Relaxed structures from a DFT study of the aqueous equilibrium [Cu(NH3)(H2O)2]⁺ + NH3 ⇌ [Cu(NH3)2]⁺ + 2 H2O

They can include metastable forms and fragments. Learned potentials proposed many of the starting structures.

A dissolved species (1 Cu, 6 H and 2 N atoms, charge +1, singlet), relaxed in B3LYP-D4 in a continuum of water:
9
pbc="F F F"
Cu 0.002 0.001 0.003
N 1.443 -0.721 -1.04
H 2.361 -0.447 -0.676
H 1.427 -1.746 -1.059
H 1.406 -0.408 -2.015
N -1.442 0.722 1.04
H -1.605 0.187 1.899
H -2.326 0.722 0.522
H -1.267 1.691 1.326

A dissolved species (1 Cu, 6 H and 2 N atoms, charge +1, singlet), relaxed in B3LYP-D4 in a continuum of water:
9
pbc="F F F"
Cu -0.001 -0.002 0.004
N -1.635 -0.549 -0.844
H -1.915 0.093 -1.592
H -1.556 -1.479 -1.269
H -2.419 -0.592 -0.185
N 1.635 0.549 0.845
H 1.894 -0.063 1.625
H 1.573 1.5 1.223
H 2.425 0.543 0.191

A dissolved species with 12 outer waters (1 Cu, 30 H, 2 N and 12 O atoms, charge +1, singlet), relaxed in B3LYP-D4 in a continuum of water:
45
pbc="F F F"
Cu -0.107 0.51 0.072
N 1.009 -0.91 0.735
H 1.082 -0.929 1.756
H 0.675 -1.832 0.44
H 1.957 -0.809 0.359
N -1.166 1.956 -0.617
H -1.134 2.782 -0.013
H -2.155 1.686 -0.701
H -0.854 2.256 -1.545
O -2.61 -1.615 -0.29
H -2.212 -1.661 0.593
H -3.099 -0.757 -0.301
O 3.24 -0.326 -1.305
H 2.479 -0.206 -1.924
H 4.031 0.014 -1.78
O 0.26 2.001 3.082
H -0.381 2.696 2.791
H 0.92 1.952 2.373
O -1.779 3.741 2.47
H -2.489 3.067 2.346
H -1.777 4.269 1.658
O -3.924 0.801 -0.296
H -3.907 1.101 0.648
H -4.855 0.808 -0.561
O 5.557 0.581 -2.562
H 5.517 1.516 -2.817
H 5.734 0.112 -3.394
O -1.594 -0.028 3.228
H -1.387 -0.753 2.619
H -0.84 0.608 3.143
O -3.536 1.607 2.276
H -4.29 1.615 2.885
H -2.893 0.945 2.648
O -0.638 -2.081 -2.195
H -0.073 -2.754 -1.745
H -1.332 -1.855 -1.534
O 3.522 -2.999 -0.912
H 3.451 -2.016 -1.042
H 3.96 -3.11 -0.055
O 1.058 -0.116 -2.981
H 0.6 0.736 -2.913
H 0.396 -0.793 -2.679
O 0.974 -3.975 -0.98
H 1.904 -3.638 -0.902
H 0.707 -4.197 -0.076

A dissolved species with 12 outer waters (1 Cu, 32 H, 2 N and 13 O atoms, charge +1, singlet), relaxed in B3LYP-D4 in a continuum of water:
48
pbc="F F F"
Cu -1.297 1.515 -0.973
N 0.155 1.693 -2.234
H 0.865 2.35 -1.9
H 0.629 0.797 -2.381
H -0.142 2.022 -3.156
N -2.795 1.389 0.234
H -2.649 0.69 0.978
H -3.662 1.132 -0.246
H -2.977 2.281 0.702
O 0.671 0.673 0.738
H 0.889 0.206 1.578
H 1.535 0.761 0.275
O 3.185 0.502 -0.394
H 3.776 1.244 -0.592
H 3.507 0.109 0.458
O -1.612 -0.378 -4.322
H -1.784 0.576 -4.293
H -0.628 -0.46 -4.414
O -2.478 -0.529 2.544
H -1.922 -1.335 2.415
H -3.315 -0.847 2.914
O 1.152 -0.698 3.129
H 0.549 -0.064 3.589
H 0.579 -1.455 2.875
O -0.205 2.952 2.01
H 0.553 3.524 2.203
H 0.162 2.214 1.465
O 3.723 -0.559 2.058
H 2.835 -0.631 2.478
H 4.081 -1.459 2.066
O 2.051 -1.392 -2.122
H 1.266 -1.606 -1.565
H 2.527 -0.707 -1.603
O 1.085 -0.736 -4.574
H 1.479 -0.935 -3.684
H 1.541 0.063 -4.879
O -0.133 -1.724 -0.426
H 0.051 -0.824 -0.067
H -0.959 -1.635 -0.967
O -2.361 -1.575 -1.985
H -2.116 -1.108 -2.825
H -3.069 -1.04 -1.597
O -0.766 1.083 4.042
H -0.586 1.821 3.418
H -1.459 0.552 3.586
O -0.659 -2.544 2.094
H -0.787 -3.495 2.225
H -0.486 -2.41 1.125
